Relaxed structures: I-43m Li3NbO4(100) on P4mm BaTiO3(100)

1 cell of Li3NbO4(100) on 4 of BaTiO3(100), with [001] along [010]; the film is strained by −3.4% and −4.9% in the plane and +4.6% along its normal. The learned potential PET-MAD placed the film on the substrate, for up to three pairs of terminations. DFT then relaxed up to 6 Å on each side of the interface, with the rest of the substrate held and the rest of the film rigid, and the same atoms of each slab alone.

The interface (20 Ba, 60 Li, 20 Nb, 140 O and 20 Ti atoms), relaxed in r2SCAN+rVV10:
260
Lattice="7.9523 0 0 0 8.0758 0 0 0 53.76" pbc="T T F"
Ba 0.01 0.02 7.004
Ba 3.986 0.02 7.004
O 1.981 1.968 6.959
O 5.957 1.968 6.959
Ba 0.01 4.058 7.004
Ba 3.986 4.058 7.004
O 1.981 6.006 6.959
O 5.957 6.006 6.959
O 3.968 1.98 8.87
O 7.944 1.98 8.87
Ti 2.004 2.074 8.852
Ti 5.98 2.074 8.852
O 1.986 3.969 8.862
O 5.962 3.969 8.862
O 3.968 6.018 8.87
O 7.944 6.018 8.87
Ti 2.004 6.112 8.852
Ti 5.98 6.112 8.852
O 1.986 8.007 8.862
O 5.962 8.007 8.862
Ba 0.004 0.014 10.909
Ba 3.98 0.014 10.909
O 1.986 1.972 10.899
O 5.962 1.972 10.899
Ba 0.004 4.052 10.909
Ba 3.98 4.052 10.909
O 1.986 6.01 10.899
O 5.962 6.01 10.899
O 0 1.974 12.869
O 3.976 1.974 12.869
Ti 1.988 2.087 12.869
Ti 5.964 2.087 12.869
O 1.988 3.953 12.869
O 5.964 3.953 12.869
O 0 6.012 12.869
O 3.976 6.012 12.869
Ti 1.988 6.125 12.869
Ti 5.964 6.125 12.869
O 1.988 7.991 12.869
O 5.964 7.991 12.869
Ba 0 0.013 14.858
Ba 3.976 0.013 14.858
O 1.988 1.974 14.858
O 5.964 1.974 14.858
Ba 0 4.051 14.858
Ba 3.976 4.051 14.858
O 1.988 6.012 14.858
O 5.964 6.012 14.858
O 0 1.974 16.846
O 3.976 1.974 16.846
Ti 1.988 2.087 16.846
Ti 5.964 2.087 16.846
O 1.988 3.953 16.846
O 5.964 3.953 16.846
O 0 6.012 16.846
O 3.976 6.012 16.846
Ti 1.988 6.125 16.846
Ti 5.964 6.125 16.846
O 1.988 7.991 16.846
O 5.964 7.991 16.846
Ba 0 0.013 18.834
Ba 3.976 0.013 18.834
O 1.988 1.974 18.834
O 5.964 1.974 18.834
Ba 0 4.051 18.834
Ba 3.976 4.051 18.834
O 1.988 6.012 18.834
O 5.964 6.012 18.834
O 0.039 1.967 20.83
O 4.022 1.968 20.817
Ti 1.923 2.088 20.812
Ti 5.898 2.093 20.801
O 2.003 3.938 20.819
O 5.977 3.937 20.824
O 0.042 6.016 20.817
O 4.019 6.013 20.82
Ti 1.933 6.144 20.825
Ti 5.902 6.144 20.808
O 2.006 7.988 20.82
O 5.977 7.987 20.817
O 2.025 1.959 22.796
O 5.96 1.954 22.821
Ba 3.941 4.042 22.841
Ba 0 4.074 22.824
O 2.018 6.014 22.801
O 5.987 6.019 22.797
Ba 3.96 0.018 22.895
Ba 7.929 8.071 22.873
Ti 1.899 2.123 24.722
Ti 5.982 2.146 24.717
Ti 5.862 6.057 24.724
O 0.015 1.981 24.756
O 1.993 3.933 24.755
O 6 3.96 24.762
O 0.086 5.977 24.772
O 4.029 5.972 24.771
Ti 1.915 6.148 24.758
O 2 7.956 24.772
O 4.024 1.987 24.885
O 5.999 7.94 24.885
O 5.962 1.902 26.73
O 2.032 1.968 26.704
Li 1.95 4.016 26.735
Li 0.031 5.877 26.735
O 6.004 6.022 26.724
Li 0.074 1.964 26.843
Li 4.014 5.846 26.805
Li 1.924 8.054 26.79
Li 6.007 4.061 26.851
O 2.016 6.003 26.944
O 4.085 0.043 27.062
Nb 3.918 2.064 27.11
O 4.03 3.91 27.079
Nb 6.106 7.921 27.113
O 7.941 8.05 27.085
O 0.027 3.967 27.183
Nb 2.12 6.116 28.913
O 3.98 1.954 29
Nb 7.849 3.828 29.019
O 5.992 7.994 29.001
O 3.947 5.99 29.139
Li 0.029 0.046 29.162
O 0.024 1.983 29.225
Li 4.086 3.977 29.156
O 6.009 3.968 29.221
O 2.013 7.943 29.163
Li 4.035 8.048 29.165
Li 1.99 1.813 29.323
O 1.974 4.043 29.277
O 0.072 5.936 29.271
Li 5.876 5.96 29.306
Li 5.952 1.918 29.452
Li 4.025 1.913 31.084
O 1.981 5.946 31.143
Li 5.953 8.038 31.077
Li 2.017 0.043 31.237
O 0.079 4.047 31.219
Li 4.09 5.993 31.228
Li 0.058 1.821 31.27
O 2.031 2.012 31.297
O 3.977 3.988 31.306
Li 5.884 4.013 31.264
O 6.03 6.012 31.292
O 0.036 7.972 31.301
O 5.98 1.946 31.462
Nb 2.147 3.861 31.514
Nb 7.873 6.135 31.511
O 4.014 8.025 31.462
Nb 6.114 2.093 33.333
Nb 3.896 7.892 33.33
O 2.018 3.998 33.385
O 0.04 5.989 33.382
O 0.001 1.969 33.542
O 4.011 6.05 33.55
O 2.057 8.014 33.546
Li 1.923 1.93 33.59
O 5.999 3.936 33.551
Li 4.03 4.11 33.591
Li 5.98 5.88 33.591
Li 0.135 8.055 33.59
O 5.958 0.015 33.651
O 4.05 1.895 33.655
Li 0.064 4.009 33.74
Li 1.995 5.975 33.742
Li 1.998 4.017 35.47
Li 0.058 5.972 35.468
O 4.063 0.002 35.564
Li 0.135 1.939 35.622
O 5.947 1.907 35.562
Li 5.973 4.106 35.625
Li 4.038 5.879 35.629
Li 1.925 8.042 35.622
O 2.054 1.961 35.667
O 4.007 3.936 35.668
O 6.006 6.051 35.669
O 0.002 8.022 35.666
O 0.046 3.992 35.831
O 2.012 5.994 35.833
Nb 3.891 2.092 35.882
Nb 6.117 7.895 35.886
Nb 7.872 3.854 37.702
Nb 2.137 6.131 37.705
O 4.016 1.951 37.754
O 5.994 8.036 37.757
O 0.035 2.012 37.922
O 6.033 3.976 37.918
O 3.977 6.007 37.914
O 2.022 7.974 37.923
Li 0.053 0.072 37.963
Li 2.004 1.842 37.963
Li 4.111 4.017 37.962
O 1.982 4.053 38.023
O 0.074 5.933 38.026
Li 5.9 5.968 37.962
Li 5.971 1.937 38.114
Li 4.04 8.047 38.112
Li 4.035 1.934 39.84
Li 5.974 8.055 39.842
O 0.087 4.04 39.936
O 1.971 5.945 39.934
Li 1.997 0.069 39.997
Li 0.062 1.841 40.001
O 2.03 2.014 40.041
O 3.978 3.984 40.038
Li 5.901 4.004 39.994
Li 4.111 5.976 39.994
O 6.031 5.999 40.039
O 0.03 7.973 40.04
O 5.988 1.956 40.205
O 4.022 8.03 40.203
Nb 2.141 3.857 40.258
Nb 7.867 6.13 40.254
Nb 6.114 2.093 42.077
O 2.018 3.998 42.129
O 0.04 5.989 42.126
Nb 3.896 7.892 42.074
Li 1.929 1.931 42.334
O 0.004 1.968 42.279
O 6.003 3.939 42.286
Li 4.035 4.103 42.336
Li 5.975 5.882 42.334
O 4.006 6.046 42.284
O 2.054 8.014 42.281
Li 0.127 8.051 42.335
O 5.955 0.008 42.386
O 4.054 1.901 42.386
Li 0.058 4.005 42.464
Li 2 5.979 42.469
Li 1.997 4.009 44.178
Li 0.061 5.971 44.184
O 4.056 0.005 44.3
Li 0.136 1.927 44.329
O 5.956 1.902 44.298
Li 5.972 4.106 44.331
Li 4.041 5.874 44.333
Li 1.925 8.053 44.329
O 2.048 1.967 44.402
O 4.008 3.943 44.401
O 6.004 6.04 44.401
O 0.012 8.015 44.401
Nb 3.888 2.098 44.623
O 0.024 3.969 44.551
O 2.038 6.012 44.551
Nb 6.125 7.884 44.622
Nb 7.908 3.886 46.416
Nb 2.108 6.091 46.417
O 4.011 1.958 46.478
O 6 8.024 46.476
Li 0.067 0.056 46.74
Li 2 1.849 46.749
Li 5.926 5.965 46.745
Li 5.991 1.947 46.791
O 0.055 2.049 46.776
Li 4.094 4.017 46.752
O 6.076 3.99 46.777
O 1.943 4.089 46.819
O 0.116 5.894 46.805
O 3.942 5.988 46.773
O 2.009 7.928 46.781
Li 4.026 8.03 46.785

The strained slab of I-43m Li3NbO4(100) alone (60 Li, 20 Nb and 80 O atoms), relaxed in r2SCAN+rVV10:
160
Lattice="7.9523 0 0 0 8.0758 0 0 0 33.6" pbc="T T F"
O 5.915 1.853 6.745
O 4.099 0.057 6.751
Li 0.117 1.931 6.818
O 2.101 1.953 6.806
O 4.034 3.894 6.805
Li 2.016 3.994 6.774
Li 5.978 4.1 6.824
Li 4.039 5.886 6.827
Li 0.048 5.993 6.774
O 5.982 6.093 6.806
O 7.915 8.034 6.806
Li 1.948 8.056 6.821
O 0.036 3.988 7.1
O 2.027 5.997 7.101
Nb 3.934 2.057 7.168
Nb 6.082 7.93 7.168
O 4.006 1.973 9.034
Nb 7.869 3.852 8.953
Nb 2.146 6.134 8.953
O 6.01 8.016 9.033
O 0.031 2.007 9.186
O 6.029 3.978 9.183
O 3.986 6.009 9.182
O 2.031 7.981 9.184
Li 0.064 0.07 9.252
Li 1.998 1.843 9.251
O 1.983 4.043 9.283
Li 4.111 4.015 9.253
O 0.079 5.944 9.282
Li 5.904 5.972 9.25
Li 5.978 1.94 9.409
Li 4.037 8.048 9.404
Li 4.032 1.943 11.12
Li 5.981 8.046 11.121
O 0.08 4.046 11.201
O 1.982 5.943 11.2
Li 2.003 0.066 11.252
Li 0.058 1.847 11.258
O 2.028 2.015 11.304
O 3.979 3.981 11.307
Li 5.907 4.013 11.253
Li 4.108 5.975 11.251
O 6.034 6.008 11.305
O 0.034 7.975 11.302
O 5.988 1.954 11.466
Nb 2.137 3.862 11.52
Nb 7.876 6.128 11.517
O 4.023 8.036 11.464
Nb 6.115 2.095 13.339
Nb 3.898 7.894 13.335
O 2.02 4 13.39
O 0.041 5.992 13.387
O 0.003 1.972 13.547
Li 1.925 1.932 13.595
O 6 3.938 13.556
Li 4.031 4.112 13.596
Li 5.982 5.882 13.596
O 4.013 6.052 13.555
O 2.059 8.016 13.551
Li 0.137 8.057 13.595
O 5.96 0.017 13.657
O 4.052 1.897 13.66
Li 0.066 4.012 13.746
Li 1.997 5.977 13.748
Li 2 4.02 15.475
Li 0.06 5.974 15.474
O 4.064 0.004 15.569
Li 0.137 1.941 15.628
O 5.949 1.909 15.567
Li 5.975 4.109 15.63
Li 4.04 5.881 15.634
Li 1.927 8.044 15.627
O 2.056 1.963 15.673
O 4.008 3.938 15.673
O 6.008 6.054 15.675
O 0.004 8.024 15.672
O 0.048 3.994 15.836
O 2.013 5.996 15.838
Nb 3.893 2.094 15.887
Nb 6.119 7.897 15.891
Nb 7.874 3.856 17.707
Nb 2.139 6.133 17.71
O 4.017 1.954 17.759
O 5.996 8.038 17.762
O 0.037 2.014 17.927
O 6.035 3.978 17.923
O 3.979 6.009 17.919
O 2.024 7.976 17.928
Li 0.055 0.074 17.968
Li 2.006 1.844 17.968
Li 4.113 4.019 17.967
O 1.983 4.055 18.029
O 0.075 5.935 18.032
Li 5.901 5.97 17.967
Li 5.973 1.939 18.119
Li 4.042 8.05 18.118
Li 4.036 1.937 19.846
Li 5.976 8.057 19.847
O 0.088 4.042 19.941
O 1.973 5.947 19.939
Li 1.998 0.071 20.002
Li 0.064 1.843 20.006
O 2.031 2.016 20.047
O 3.98 3.986 20.044
Li 5.903 4.006 19.999
Li 4.113 5.979 20
O 6.032 6.001 20.045
O 0.032 7.976 20.045
O 5.99 1.958 20.21
O 4.024 8.032 20.208
Nb 2.143 3.859 20.263
Nb 7.869 6.132 20.259
Nb 6.115 2.095 22.082
O 2.02 4 22.134
O 0.041 5.992 22.131
Nb 3.898 7.894 22.079
Li 1.931 1.934 22.339
O 0.006 1.97 22.284
O 6.004 3.941 22.291
Li 4.037 4.105 22.341
Li 5.977 5.885 22.34
O 4.008 6.049 22.289
O 2.056 8.017 22.286
Li 0.129 8.054 22.34
O 5.957 0.01 22.391
O 4.056 1.903 22.391
Li 0.06 4.007 22.47
Li 2.002 5.981 22.474
Li 1.999 4.011 24.183
Li 0.063 5.973 24.189
O 4.058 0.008 24.305
Li 0.138 1.929 24.334
O 5.957 1.905 24.303
Li 5.974 4.108 24.337
Li 4.043 5.876 24.338
Li 1.927 8.055 24.334
O 2.05 1.97 24.407
O 4.01 3.945 24.406
O 6.005 6.042 24.406
O 0.013 8.018 24.406
Nb 3.889 2.1 24.629
O 0.025 3.971 24.556
O 2.04 6.014 24.556
Nb 6.127 7.886 24.627
Nb 7.91 3.889 26.421
Nb 2.11 6.093 26.422
O 4.013 1.96 26.484
O 6.002 8.027 26.481
Li 0.069 0.058 26.745
Li 2.002 1.851 26.755
Li 5.993 1.949 26.797
O 0.057 2.051 26.781
Li 4.096 4.019 26.757
O 6.078 3.993 26.783
O 1.944 4.092 26.825
O 0.118 5.896 26.811
O 3.944 5.99 26.778
Li 5.928 5.967 26.751
O 2.01 7.93 26.786
Li 4.027 8.033 26.791

The interface (20 Ba, 60 Li, 20 Nb, 140 O and 20 Ti atoms), relaxed in r2SCAN+rVV10:
260
Lattice="7.9523 0 0 0 8.0758 0 0 0 53.76" pbc="T T F"
O 0.096 1.929 6.716
O 4.073 1.929 6.716
O 2.035 3.887 6.738
O 6.011 3.887 6.738
O 0.096 5.967 6.716
O 4.073 5.967 6.716
O 2.035 7.925 6.738
O 6.011 7.925 6.738
Ti 1.912 2.096 6.848
Ti 5.888 2.096 6.848
Ti 1.912 6.134 6.848
Ti 5.888 6.134 6.848
Ba 3.957 0.009 8.649
Ba 7.934 0.009 8.649
Ba 3.957 4.047 8.649
Ba 7.934 4.047 8.649
O 2.011 1.966 8.729
O 5.987 1.966 8.729
O 2.011 6.004 8.729
O 5.987 6.004 8.729
O 0.048 1.962 10.716
O 4.024 1.962 10.716
Ti 1.919 2.101 10.734
Ti 5.895 2.101 10.734
O 2.007 3.935 10.719
O 5.984 3.935 10.719
O 0.048 6 10.716
O 4.024 6 10.716
Ti 1.919 6.139 10.734
Ti 5.895 6.139 10.734
O 2.007 7.973 10.719
O 5.984 7.973 10.719
Ba 0 0.013 12.702
Ba 3.976 0.013 12.702
O 1.988 1.974 12.702
O 5.964 1.974 12.702
Ba 0 4.051 12.702
Ba 3.976 4.051 12.702
O 1.988 6.012 12.702
O 5.964 6.012 12.702
O 0 1.974 14.69
O 3.976 1.974 14.69
Ti 1.988 2.087 14.69
Ti 5.964 2.087 14.69
O 1.988 3.953 14.69
O 5.964 3.953 14.69
O 0 6.012 14.69
O 3.976 6.012 14.69
Ti 1.988 6.125 14.69
Ti 5.964 6.125 14.69
O 1.988 7.991 14.69
O 5.964 7.991 14.69
Ba 0 0.013 16.678
Ba 3.976 0.013 16.678
O 1.988 1.974 16.678
O 5.964 1.974 16.678
Ba 0 4.051 16.678
Ba 3.976 4.051 16.678
O 1.988 6.012 16.678
O 5.964 6.012 16.678
O 0 1.974 18.666
O 3.976 1.974 18.666
Ti 1.988 2.087 18.666
Ti 5.964 2.087 18.666
O 1.988 3.953 18.666
O 5.964 3.953 18.666
O 0 6.012 18.666
O 3.976 6.012 18.666
Ti 1.988 6.125 18.666
Ti 5.964 6.125 18.666
O 1.988 7.991 18.666
O 5.964 7.991 18.666
Ba 0.018 0.033 20.646
Ba 3.959 0.031 20.633
O 1.987 1.974 20.623
O 5.967 1.968 20.631
Ba 0.02 4.027 20.633
Ba 3.955 4.029 20.645
O 1.991 6.007 20.634
O 5.957 6.026 20.69
O 3.982 1.973 22.627
Ti 5.965 6.108 22.572
O 1.993 8.004 22.637
O 0.002 1.978 22.655
Ti 1.992 2.063 22.698
Ti 5.942 2.079 22.696
O 1.998 3.961 22.655
O 5.951 3.997 22.674
O 4.003 6.018 22.703
O 7.915 6.022 22.675
Ti 2.005 6.126 22.698
O 5.959 7.972 22.701
O 5.93 1.982 24.548
Ba 7.947 4.053 24.466
O 1.979 6.043 24.549
Ba 0.002 0.023 24.632
Ba 3.979 0.006 24.596
O 2.029 1.942 24.571
Ba 3.954 4.038 24.639
O 5.976 6.014 24.887
Li 2.005 1.982 26.593
Li 5.958 2.014 26.56
Li 1.978 6.02 26.571
O 6.131 4.013 26.944
O 0.008 5.817 26.949
O 4.011 5.995 26.94
Nb 5.917 6.088 26.922
O 6.002 7.995 26.918
O 0.003 2.094 27
O 1.901 3.986 26.996
O 3.987 1.987 27.326
O 1.969 8.039 27.325
Li 4.045 7.984 27.477
Li 7.735 0.332 27.562
Nb 0.103 3.892 27.559
Li 3.682 4.219 27.55
O 5.984 6.008 28.954
Nb 4.126 2.103 29.179
Nb 1.876 7.887 29.18
O 3.951 0.007 29.441
O 0.037 3.973 29.408
O 3.965 3.968 29.415
Li 4.077 5.947 29.408
Li 6.031 7.931 29.433
O 0.02 8.06 29.418
O 5.939 1.991 29.477
O 1.984 6.068 29.477
O 2.056 1.901 29.585
Li 7.839 1.948 29.642
Li 5.959 4.135 29.574
Li 2.031 4.154 29.639
Li 7.836 6.029 29.563
O 2.063 0.001 31.445
O 3.96 1.891 31.444
Li 7.937 4.03 31.403
Li 5.998 5.989 31.436
Li 6.06 1.943 31.491
Li 3.981 4.124 31.494
Li 2.025 5.915 31.496
O 4.012 6.065 31.526
O 5.941 8.005 31.529
Li 7.866 8.045 31.5
O 0.05 1.964 31.598
O 2.015 3.944 31.592
O 5.984 4.014 31.724
O 7.947 6.005 31.726
Nb 1.897 2.092 31.772
Nb 4.102 7.908 31.78
O 2.019 1.95 33.645
Nb 5.875 3.852 33.594
Nb 0.141 6.129 33.597
O 3.997 8.034 33.649
O 5.99 2.01 33.813
O 4.036 3.974 33.809
O 1.98 6.005 33.806
O 0.026 7.972 33.815
Li 6.009 0.07 33.854
Li 0.007 1.84 33.854
Li 2.114 4.015 33.854
O 7.937 4.051 33.915
O 6.029 5.931 33.918
Li 3.903 5.966 33.853
Li 3.974 1.935 34.006
Li 2.043 8.045 34.004
Li 2.038 1.932 35.732
Li 3.977 8.053 35.734
O 6.042 4.038 35.828
O 7.927 5.943 35.825
Li 0 0.067 35.889
Li 6.018 1.839 35.893
O 0.033 2.011 35.933
O 1.982 3.982 35.93
Li 3.905 4.002 35.886
Li 2.115 5.975 35.886
O 4.034 5.997 35.931
O 5.986 7.971 35.932
O 3.991 1.954 36.096
Nb 0.144 3.855 36.149
Nb 5.87 6.128 36.145
O 2.026 8.028 36.094
Nb 4.117 2.091 37.969
O 0.021 3.996 38.021
O 5.995 5.987 38.017
Nb 1.899 7.89 37.965
Li 7.879 1.928 38.225
O 5.957 1.967 38.177
O 4.002 3.934 38.187
Li 2.033 4.108 38.226
Li 3.983 5.878 38.226
O 2.014 6.048 38.185
O 0.06 8.012 38.181
Li 6.09 8.053 38.226
O 3.961 0.013 38.287
O 2.053 1.893 38.29
Li 6.019 4.007 38.376
Li 7.95 5.973 38.378
Li 0.001 4.016 40.106
Li 6.014 5.97 40.104
O 2.066 0 40.2
O 3.951 1.905 40.197
Li 6.091 1.937 40.258
O 0.058 1.959 40.303
O 2.01 3.933 40.304
Li 3.976 4.104 40.26
Li 2.041 5.877 40.265
O 4.009 6.049 40.305
O 5.958 8.02 40.302
Li 7.881 8.04 40.257
Nb 1.894 2.09 40.517
O 6.002 3.99 40.466
O 0.015 5.992 40.468
Nb 4.12 7.893 40.521
Nb 5.875 3.852 42.337
Nb 0.141 6.129 42.341
O 2.019 1.95 42.389
O 3.997 8.034 42.393
O 5.986 2.006 42.548
O 4.033 3.975 42.544
O 1.984 6.004 42.542
O 0.03 7.975 42.55
Li 6.015 0.063 42.599
Li 0.003 1.843 42.598
Li 2.107 4.012 42.598
O 7.934 4.044 42.649
O 6.034 5.937 42.649
Li 3.909 5.967 42.597
Li 3.979 1.939 42.732
Li 2.038 8.041 42.728
Li 2.041 1.931 44.448
Li 3.977 8.045 44.442
Li 7.952 0.066 44.595
Li 6.021 1.834 44.597
Li 3.904 4.013 44.592
O 6.035 4.041 44.564
O 7.935 5.938 44.561
Li 2.116 5.963 44.593
O 0.031 2 44.664
O 1.991 3.975 44.664
O 4.028 6.003 44.666
O 5.988 7.979 44.664
O 4.017 1.972 44.815
O 2.003 8.005 44.814
Nb 0.152 3.844 44.885
Nb 5.867 6.134 44.887
Nb 4.087 2.051 46.681
O 0.027 3.984 46.74
O 5.99 5.994 46.742
Nb 1.935 7.922 46.68
O 5.921 1.948 47.037
Li 7.906 1.925 47.009
O 3.988 3.888 47.045
Li 6.005 3.991 47.049
Li 2.046 4.092 47.004
Li 3.98 5.884 47.013
O 2.034 6.085 47.039
O 0.103 8.026 47.041
Li 6.074 8.053 47.016
O 3.922 0.05 47.083
O 2.095 1.854 47.069
Li 0.018 5.983 47.055
